Relaxed structures: P42/n Nb3Si(110) on Fm-3m Cu(110)

1 cell of Nb3Si(110) on 8 of Cu(110), with [001] along [1-10]; the film is strained by −1.1% and −2.8% in the plane and +1.6% along its normal. The learned potential PET-MAD placed the film on the substrate, for up to three pairs of terminations. DFT then relaxed up to 6 Å on each side of the interface, with the rest of the substrate held and the rest of the film rigid, and the same atoms of each slab alone.

The interface (80 Cu, 48 Nb and 16 Si atoms), relaxed in r2SCAN+rVV10:
144
Lattice="5.0479 0 0 0 14.2775 0 0 0 40.32" pbc="T T F"
Cu 1.266 1.783 7.252
Cu 3.789 1.783 7.252
Cu 1.266 5.352 7.252
Cu 3.789 5.352 7.252
Cu 1.266 8.921 7.252
Cu 3.789 8.921 7.252
Cu 1.266 12.491 7.252
Cu 3.789 12.491 7.252
Cu 0.004 3.568 8.387
Cu 2.528 3.568 8.387
Cu 0.004 7.137 8.387
Cu 2.528 7.137 8.387
Cu 0.004 10.706 8.387
Cu 2.528 10.706 8.387
Cu 0.004 14.276 8.387
Cu 2.528 14.276 8.387
Cu 1.267 1.785 9.684
Cu 3.791 1.785 9.684
Cu 1.267 5.354 9.684
Cu 3.791 5.354 9.684
Cu 1.267 8.924 9.684
Cu 3.791 8.924 9.684
Cu 1.267 12.493 9.684
Cu 3.791 12.493 9.684
Cu 0.001 0 10.919
Cu 2.525 0 10.919
Cu 0.001 3.569 10.919
Cu 2.525 3.569 10.919
Cu 0.001 7.139 10.919
Cu 2.525 7.139 10.919
Cu 0.001 10.708 10.919
Cu 2.525 10.708 10.919
Cu 1.262 1.785 12.158
Cu 3.786 1.785 12.158
Cu 1.262 5.354 12.158
Cu 3.786 5.354 12.158
Cu 1.262 8.924 12.158
Cu 3.786 8.924 12.158
Cu 1.262 12.493 12.158
Cu 3.786 12.493 12.158
Cu 2.523 3.571 13.414
Cu 5.044 3.571 13.42
Cu 0.001 7.13 13.428
Cu 2.52 7.131 13.429
Cu 0.003 10.709 13.42
Cu 2.524 10.709 13.414
Cu 2.526 14.27 13.429
Cu 5.045 14.269 13.428
Cu 1.26 1.771 14.659
Cu 3.784 1.768 14.685
Cu 1.255 5.348 14.701
Cu 3.781 5.36 14.679
Cu 1.262 8.907 14.685
Cu 3.785 8.909 14.659
Cu 1.264 12.499 14.679
Cu 3.79 12.487 14.701
Cu 2.526 3.599 15.89
Cu 5.042 3.596 15.911
Cu 0.003 10.735 15.911
Cu 2.518 10.738 15.89
Cu 2.511 7.078 15.962
Cu 5.039 7.082 15.951
Cu 0.006 14.22 15.951
Cu 2.534 14.217 15.961
Cu 1.296 1.743 17.086
Cu 3.748 8.883 17.087
Cu 3.822 1.701 17.169
Cu 1.223 8.841 17.17
Cu 3.786 5.362 17.299
Cu 1.258 12.502 17.3
Cu 1.263 5.399 17.421
Cu 3.781 12.539 17.421
Cu 0.058 3.42 18.321
Cu 2.565 3.409 18.278
Cu 2.479 10.549 18.278
Cu 4.987 10.561 18.32
Cu 0.128 0.147 18.517
Cu 4.917 7.284 18.517
Cu 2.505 0.147 18.562
Cu 2.54 7.284 18.561
Nb 3.781 4.807 20.059
Nb 1.265 11.944 20.061
Nb 1.132 5.983 20.325
Nb 3.914 13.122 20.326
Nb 3.899 1.728 20.383
Nb 1.147 8.866 20.381
Nb 1.361 3.156 20.556
Nb 3.684 10.295 20.555
Nb 1.406 0.195 21.327
Nb 3.64 7.333 21.326
Si 2.521 5.108 22.306
Si 2.525 12.247 22.307
Si 0.174 2.036 22.623
Si 4.871 9.175 22.622
Nb 5.027 4.643 22.76
Nb 0.018 11.781 22.759
Nb 2.66 2.584 22.999
Nb 2.385 9.723 22.998
Nb 3.842 0.009 23.222
Nb 1.204 7.148 23.221
Nb 1.229 0.235 24.576
Nb 3.817 7.375 24.576
Nb 2.617 4.816 24.904
Nb 2.428 11.954 24.904
Nb 4.95 2.728 25.073
Nb 0.098 9.865 25.071
Si 0.13 5.319 25.262
Si 4.914 12.454 25.262
Si 2.397 2.393 25.641
Si 2.652 9.534 25.642
Nb 3.642 0.184 26.28
Nb 1.406 7.325 26.279
Nb 1.318 4.359 27.443
Nb 3.729 11.493 27.443
Nb 3.931 5.957 27.517
Nb 1.115 13.092 27.515
Nb 1.117 1.404 27.685
Nb 3.93 8.544 27.688
Nb 3.726 3.003 27.759
Nb 1.319 10.14 27.759
Nb 3.625 0.036 28.863
Nb 1.424 7.176 28.863
Si 2.652 4.941 29.574
Si 2.397 12.081 29.574
Si 4.89 2.041 29.92
Si 0.158 9.178 29.924
Nb 0.109 4.596 30.127
Nb 4.941 11.731 30.127
Nb 2.409 2.519 30.428
Nb 2.64 9.659 30.421
Nb 3.902 7.063 30.455
Nb 1.146 14.202 30.452
Nb 3.808 0.273 31.787
Nb 1.244 7.412 31.786
Nb 2.654 4.809 32.219
Nb 2.397 11.948 32.218
Nb 0.212 2.725 32.401
Nb 4.842 9.864 32.404
Si 0.111 5.324 32.705
Si 4.939 12.461 32.705
Si 2.789 2.425 33.128
Si 2.267 9.565 33.124
Nb 1.451 0.254 33.15
Nb 3.602 7.394 33.157

The strained slab of P42/n Nb3Si(110) alone (48 Nb and 16 Si atoms), relaxed in r2SCAN+rVV10:
64
Lattice="5.0479 0 0 0 14.2775 0 0 0 25.92" pbc="T T F"
Nb 3.751 4.372 6.491
Nb 1.144 5.976 6.579
Nb 1.207 8.465 6.586
Nb 1.171 11.16 6.65
Nb 3.85 13.247 6.561
Nb 3.851 1.413 6.709
Nb 3.693 10.373 6.71
Nb 1.373 3.143 6.766
Nb 1.337 0.072 7.551
Nb 3.705 7.249 7.557
Si 2.543 12.242 8.54
Si 2.517 5.117 8.578
Si 4.968 9.245 8.703
Si 0.196 2.014 8.83
Nb 5.031 4.661 9.021
Nb 0.017 11.845 9.048
Nb 2.679 2.612 9.173
Nb 2.457 9.726 9.187
Nb 3.797 0.031 9.527
Nb 1.224 7.165 9.488
Nb 1.217 0.237 10.82
Nb 3.825 7.373 10.798
Nb 2.419 11.928 11.146
Nb 2.631 4.8 11.165
Nb 4.949 2.714 11.283
Nb 0.092 9.849 11.251
Si 0.132 5.31 11.501
Si 4.916 12.445 11.5
Si 2.398 2.384 11.879
Si 2.654 9.525 11.88
Nb 3.644 0.174 12.518
Nb 1.407 7.316 12.517
Nb 1.32 4.349 13.681
Nb 3.73 11.484 13.681
Nb 3.933 5.948 13.755
Nb 1.117 13.083 13.753
Nb 1.119 1.395 13.923
Nb 3.932 8.535 13.926
Nb 3.728 2.994 13.997
Nb 1.32 10.131 13.997
Nb 3.626 0.027 15.101
Nb 1.425 7.167 15.101
Si 2.653 4.932 15.812
Si 2.398 12.072 15.812
Si 4.891 2.032 16.158
Si 0.16 9.169 16.163
Nb 0.11 4.587 16.365
Nb 4.942 11.722 16.365
Nb 2.41 2.509 16.666
Nb 3.904 7.054 16.693
Nb 2.641 9.65 16.659
Nb 1.148 14.193 16.69
Nb 3.81 0.264 18.025
Nb 1.245 7.403 18.024
Nb 2.655 4.8 18.457
Nb 2.398 11.939 18.456
Nb 0.214 2.716 18.639
Nb 4.843 9.855 18.643
Si 0.112 5.315 18.943
Si 4.941 12.452 18.943
Nb 1.452 0.245 19.388
Si 2.79 2.416 19.366
Nb 3.603 7.385 19.395
Si 2.269 9.556 19.363

The interface (80 Cu, 48 Nb and 16 Si atoms), relaxed in r2SCAN+rVV10:
144
Lattice="5.0479 0 0 0 14.2775 0 0 0 40.32" pbc="T T F"
Cu 1.266 1.783 7.355
Cu 3.789 1.783 7.355
Cu 1.266 5.352 7.355
Cu 3.789 5.352 7.355
Cu 1.266 8.921 7.355
Cu 3.789 8.921 7.355
Cu 1.266 12.491 7.355
Cu 3.789 12.491 7.355
Cu 0.004 3.568 8.49
Cu 2.528 3.568 8.49
Cu 0.004 7.137 8.49
Cu 2.528 7.137 8.49
Cu 0.004 10.706 8.49
Cu 2.528 10.706 8.49
Cu 0.004 14.276 8.49
Cu 2.528 14.276 8.49
Cu 1.267 1.785 9.787
Cu 3.791 1.785 9.787
Cu 1.267 5.354 9.787
Cu 3.791 5.354 9.787
Cu 1.267 8.924 9.787
Cu 3.791 8.924 9.787
Cu 1.267 12.493 9.787
Cu 3.791 12.493 9.787
Cu 0.001 0 11.023
Cu 2.525 0 11.023
Cu 0.001 3.569 11.023
Cu 2.525 3.569 11.023
Cu 0.001 7.139 11.023
Cu 2.525 7.139 11.023
Cu 0.001 10.708 11.023
Cu 2.525 10.708 11.023
Cu 1.262 1.785 12.261
Cu 3.786 1.785 12.261
Cu 1.262 5.354 12.261
Cu 3.786 5.354 12.261
Cu 1.262 8.924 12.261
Cu 3.786 8.924 12.261
Cu 1.262 12.493 12.261
Cu 3.786 12.493 12.261
Cu 2.524 0.004 13.52
Cu 5.045 0.011 13.533
Cu 5.046 3.565 13.498
Cu 2.525 7.147 13.531
Cu 5.046 7.14 13.519
Cu 2.524 10.705 13.498
Cu 2.517 3.562 13.556
Cu 0.006 10.703 13.554
Cu 1.258 1.771 14.805
Cu 3.766 1.792 14.786
Cu 3.772 5.346 14.757
Cu 1.267 5.364 14.777
Cu 1.263 8.911 14.798
Cu 3.803 8.932 14.783
Cu 1.254 12.506 14.776
Cu 3.796 12.487 14.757
Cu 5.046 3.548 15.924
Cu 2.522 10.687 15.924
Cu 2.524 0.021 16.016
Cu 5.047 7.16 16.012
Cu 5.004 0.005 16.059
Cu 2.567 7.146 16.051
Cu 2.483 3.553 16.165
Cu 0.037 10.694 16.154
Cu 3.888 5.363 17.217
Cu 3.687 12.496 17.218
Cu 1.274 5.446 17.274
Cu 1.254 12.577 17.273
Cu 1.252 1.639 17.369
Cu 3.77 1.782 17.356
Cu 1.269 8.787 17.354
Cu 3.805 8.921 17.35
Cu 0.158 3.498 18.24
Cu 2.375 10.629 18.244
Cu 2.54 0.039 18.573
Cu 5.04 7.183 18.572
Cu 2.631 6.909 18.669
Cu 4.946 14.014 18.69
Cu 2.643 4.132 18.8
Cu 4.936 11.235 18.78
Nb 3.985 2.302 20.219
Nb 0.131 5.04 20.184
Nb 3.596 9.435 20.224
Nb 2.401 12.178 20.181
Si 1.461 2.905 20.409
Si 1.072 10.039 20.411
Nb 1.179 0.445 20.789
Nb 1.356 7.577 20.788
Si 3.881 7.061 20.959
Si 3.7 14.202 20.954
Nb 2.681 4.872 21.598
Nb 4.899 12.012 21.588
Nb 2.637 1.942 22.75
Nb 0.21 3.426 22.803
Nb 4.944 9.08 22.751
Nb 2.323 10.565 22.803
Nb 0.142 6.071 23.07
Nb 2.392 13.21 23.064
Nb 4.965 0.481 23.184
Nb 2.615 7.62 23.185
Nb 2.677 4.683 24.3
Nb 4.905 11.822 24.296
Si 3.935 2.485 24.9
Si 3.647 9.626 24.901
Si 1.399 6.679 25.308
Si 1.137 13.821 25.303
Nb 1.363 2.138 25.481
Nb 1.17 9.272 25.48
Nb 3.692 0.05 25.69
Nb 3.89 7.191 25.689
Nb 0.062 4.603 25.934
Nb 2.47 11.741 25.931
Nb 2.469 4.902 27.34
Nb 0.064 12.041 27.338
Nb 3.688 2.315 27.574
Nb 3.893 9.451 27.574
Nb 1.365 0.225 27.783
Nb 1.171 7.368 27.786
Si 1.134 2.819 27.961
Si 1.398 9.961 27.961
Si 3.664 7.035 28.34
Si 3.92 14.176 28.341
Nb 4.91 4.826 28.961
Nb 2.674 11.966 28.958
Nb 5.013 1.877 30.114
Nb 2.572 9.017 30.113
Nb 2.421 3.436 30.203
Nb 0.115 10.577 30.203
Nb 2.355 6.052 30.405
Nb 0.182 13.191 30.405
Nb 2.615 0.473 30.484
Nb 4.968 7.612 30.485
Nb 4.946 4.658 31.665
Nb 2.646 11.796 31.663
Si 3.69 2.416 32.276
Si 3.895 9.554 32.276
Nb 1.178 2.107 32.642
Nb 1.36 9.253 32.642
Si 1.115 6.684 32.836
Nb 3.649 7.078 32.844
Si 1.43 13.819 32.835
Nb 3.942 14.213 32.839
Nb 2.446 4.519 33.059
Nb 0.085 11.661 33.06

The strained slab of P42/n Nb3Si(110) alone (48 Nb and 16 Si atoms), relaxed in r2SCAN+rVV10:
64
Lattice="5.0479 0 0 0 14.2775 0 0 0 25.92" pbc="T T F"
Nb 0.105 4.987 6.554
Nb 2.427 12.126 6.552
Si 1.476 2.859 6.734
Si 1.056 9.998 6.732
Nb 3.982 2.45 6.762
Nb 3.598 9.588 6.763
Nb 1.162 0.311 6.988
Nb 1.371 7.45 6.99
Si 3.896 7.095 7.261
Si 3.684 14.233 7.259
Nb 2.662 4.871 7.92
Nb 4.919 12.01 7.918
Nb 2.634 1.917 9.096
Nb 4.946 9.057 9.096
Nb 0.209 3.46 9.174
Nb 2.323 10.598 9.173
Nb 0.125 6.08 9.385
Nb 2.408 13.218 9.382
Nb 4.998 0.497 9.464
Nb 2.582 7.635 9.466
Nb 2.678 4.681 10.636
Nb 4.902 11.82 10.635
Si 3.937 2.48 11.23
Si 3.643 9.62 11.229
Si 1.398 6.68 11.636
Si 1.136 13.822 11.63
Nb 1.363 2.14 11.809
Nb 1.17 9.274 11.808
Nb 3.691 0.052 12.017
Nb 3.889 7.193 12.017
Nb 0.061 4.605 12.262
Nb 2.47 11.742 12.258
Nb 2.468 4.903 13.667
Nb 0.064 12.043 13.665
Nb 3.687 2.317 13.901
Nb 3.892 9.453 13.901
Nb 1.365 0.227 14.111
Nb 1.171 7.37 14.114
Si 1.133 2.821 14.289
Si 1.397 9.963 14.289
Si 3.664 7.037 14.668
Si 3.92 14.178 14.669
Nb 4.91 4.828 15.289
Nb 2.674 11.968 15.286
Nb 5.012 1.879 16.442
Nb 2.571 9.019 16.441
Nb 2.42 3.438 16.531
Nb 0.115 10.579 16.531
Nb 2.354 6.053 16.733
Nb 0.182 13.193 16.732
Nb 2.615 0.475 16.811
Nb 4.967 7.614 16.813
Nb 4.945 4.659 17.993
Nb 2.646 11.798 17.99
Si 3.689 2.417 18.604
Si 3.895 9.556 18.604
Nb 1.177 2.109 18.97
Nb 1.36 9.255 18.969
Si 1.115 6.686 19.163
Nb 3.648 7.08 19.172
Si 1.429 13.82 19.163
Nb 3.941 14.214 19.167
Nb 2.446 4.521 19.386
Nb 0.085 11.663 19.388

The interface (80 Cu, 48 Nb and 16 Si atoms), relaxed in r2SCAN+rVV10:
144
Lattice="5.0479 0 0 0 14.2775 0 0 0 40.32" pbc="T T F"
Cu 1.266 1.783 7.379
Cu 3.789 1.783 7.379
Cu 1.266 5.352 7.379
Cu 3.789 5.352 7.379
Cu 1.266 8.921 7.379
Cu 3.789 8.921 7.379
Cu 1.266 12.491 7.379
Cu 3.789 12.491 7.379
Cu 0.004 3.568 8.514
Cu 2.528 3.568 8.514
Cu 0.004 7.137 8.514
Cu 2.528 7.137 8.514
Cu 0.004 10.706 8.514
Cu 2.528 10.706 8.514
Cu 0.004 14.276 8.514
Cu 2.528 14.276 8.514
Cu 1.267 1.785 9.811
Cu 3.791 1.785 9.811
Cu 1.267 5.354 9.811
Cu 3.791 5.354 9.811
Cu 1.267 8.924 9.811
Cu 3.791 8.924 9.811
Cu 1.267 12.493 9.811
Cu 3.791 12.493 9.811
Cu 0.001 0 11.046
Cu 2.525 0 11.046
Cu 0.001 3.569 11.046
Cu 2.525 3.569 11.046
Cu 0.001 7.139 11.046
Cu 2.525 7.139 11.046
Cu 0.001 10.708 11.046
Cu 2.525 10.708 11.046
Cu 1.262 1.785 12.285
Cu 3.786 1.785 12.285
Cu 1.262 5.354 12.285
Cu 3.786 5.354 12.285
Cu 1.262 8.924 12.285
Cu 3.786 8.924 12.285
Cu 1.262 12.493 12.285
Cu 3.786 12.493 12.285
Cu 2.525 3.576 13.541
Cu 5.046 10.715 13.54
Cu 0 3.571 13.56
Cu 0.001 7.136 13.555
Cu 2.523 7.132 13.555
Cu 2.522 10.711 13.56
Cu 2.522 14.275 13.556
Cu 5.047 14.271 13.555
Cu 1.26 1.784 14.782
Cu 3.789 1.783 14.802
Cu 1.259 5.354 14.816
Cu 3.798 5.354 14.794
Cu 1.261 8.923 14.781
Cu 3.78 8.921 14.801
Cu 1.261 12.493 14.816
Cu 3.771 12.493 14.794
Cu 2.537 3.59 16.013
Cu 5.031 10.728 16.012
Cu 0.013 3.608 16.107
Cu 0.004 7.105 16.084
Cu 2.531 7.097 16.061
Cu 2.507 10.746 16.105
Cu 2.515 14.243 16.085
Cu 5.035 14.236 16.062
Cu 1.238 1.703 17.224
Cu 1.28 8.843 17.222
Cu 3.815 1.724 17.262
Cu 3.75 8.863 17.258
Cu 1.313 5.419 17.421
Cu 3.777 5.394 17.381
Cu 3.789 12.531 17.381
Cu 1.204 12.556 17.419
Cu 2.471 3.284 18.363
Cu 0.044 10.421 18.363
Cu 0.082 3.683 18.61
Cu 2.434 10.822 18.61
Cu 0.021 0.273 18.722
Cu 4.997 7.134 18.729
Cu 2.496 7.417 18.724
Cu 2.568 14.266 18.73
Nb 2.869 5.071 19.946
Nb 4.697 12.208 19.947
Si 3.872 2.591 20.159
Si 3.692 9.728 20.158
Si 1.27 6.924 20.724
Si 1.246 14.063 20.724
Nb 1.33 2.356 20.769
Nb 1.186 9.495 20.77
Nb 3.796 0.255 21.238
Nb 3.769 7.394 21.238
Nb 0.088 4.797 21.372
Nb 2.428 11.936 21.372
Nb 2.428 5.194 22.831
Nb 0.089 12.333 22.831
Nb 3.672 2.594 22.865
Nb 3.891 9.734 22.864
Nb 1.373 0.511 23.217
Nb 1.144 7.65 23.217
Si 1.112 3.075 23.33
Si 1.403 10.214 23.331
Si 3.937 0.199 23.81
Si 3.628 7.338 23.809
Nb 4.861 5.079 24.386
Nb 2.704 12.218 24.386
Nb 4.988 2.123 25.556
Nb 2.374 3.722 25.628
Nb 2.577 9.266 25.555
Nb 0.142 10.865 25.629
Nb 2.376 6.311 25.798
Nb 0.141 13.451 25.8
Nb 2.578 0.77 25.872
Nb 4.985 7.91 25.872
Nb 4.901 4.941 27.038
Nb 2.665 12.081 27.04
Si 3.653 2.735 27.672
Si 3.911 9.873 27.672
Si 1.128 6.947 28.051
Si 1.39 14.082 28.056
Nb 1.162 2.398 28.229
Nb 1.355 9.542 28.229
Nb 3.883 0.31 28.39
Nb 3.683 7.448 28.392
Nb 2.467 4.865 28.71
Nb 0.05 12.005 28.712
Nb 0.025 5.126 30.066
Nb 2.49 12.265 30.067
Nb 3.894 2.525 30.343
Nb 3.675 9.665 30.344
Nb 1.224 0.466 30.521
Nb 1.298 7.602 30.518
Si 1.405 3.078 30.695
Si 1.113 10.214 30.698
Si 3.748 0.056 30.983
Si 3.821 7.197 30.987
Nb 2.611 5.033 31.908
Nb 4.963 12.177 31.906
Nb 2.657 1.991 32.755
Nb 0.063 3.732 32.824
Nb 4.906 9.127 32.754
Nb 2.458 10.875 32.824
Nb 0.035 0.718 33.018
Nb 0.077 6.251 32.96
Nb 2.475 7.862 33.013
Nb 2.443 13.393 32.959

The strained slab of P42/n Nb3Si(110) alone (48 Nb and 16 Si atoms), relaxed in r2SCAN+rVV10:
64
Lattice="5.0479 0 0 0 14.2775 0 0 0 25.92" pbc="T T F"
Si 4.015 2.706 6.549
Nb 2.632 4.854 6.453
Si 3.55 9.845 6.549
Nb 4.933 11.993 6.453
Si 1.222 6.927 7.022
Si 1.295 14.065 7.022
Nb 1.454 2.404 7.268
Nb 1.063 9.542 7.269
Nb 3.842 0.309 7.498
Nb 3.723 7.448 7.498
Nb 0.009 4.846 7.837
Nb 2.508 11.985 7.838
Nb 2.403 5.175 9.197
Nb 0.114 12.314 9.197
Nb 3.651 2.549 9.28
Nb 3.913 9.689 9.281
Nb 1.383 0.508 9.572
Nb 1.135 7.647 9.572
Si 1.089 3.072 9.749
Si 1.427 10.211 9.75
Si 3.934 0.148 10.129
Si 3.631 7.287 10.129
Nb 4.857 5.062 10.802
Nb 2.708 12.202 10.802
Nb 4.988 2.087 11.926
Nb 2.577 9.229 11.925
Nb 2.375 3.685 11.997
Nb 0.142 10.828 11.999
Nb 2.578 0.734 12.242
Nb 2.376 6.274 12.168
Nb 4.985 7.874 12.242
Nb 0.142 13.415 12.17
Nb 4.901 4.904 13.408
Nb 2.665 12.045 13.41
Si 3.654 2.698 14.041
Si 3.911 9.836 14.042
Si 1.128 6.91 14.421
Si 1.39 14.046 14.426
Nb 1.162 2.362 14.598
Nb 1.355 9.505 14.599
Nb 3.883 0.273 14.759
Nb 3.683 7.411 14.762
Nb 2.467 4.828 15.08
Nb 0.05 11.968 15.081
Nb 0.025 5.089 16.436
Nb 2.491 12.228 16.436
Nb 3.894 2.488 16.713
Nb 3.675 9.629 16.714
Nb 1.224 0.43 16.891
Nb 1.298 7.565 16.888
Si 1.406 3.041 17.065
Si 1.113 10.177 17.068
Si 3.748 0.019 17.353
Si 3.822 7.16 17.357
Nb 2.611 4.997 18.277
Nb 4.963 12.14 18.276
Nb 2.657 1.954 19.125
Nb 4.906 9.091 19.124
Nb 0.063 3.695 19.194
Nb 2.458 10.838 19.193
Nb 0.077 6.214 19.329
Nb 2.443 13.356 19.329
Nb 0.035 0.681 19.387
Nb 2.475 7.825 19.383
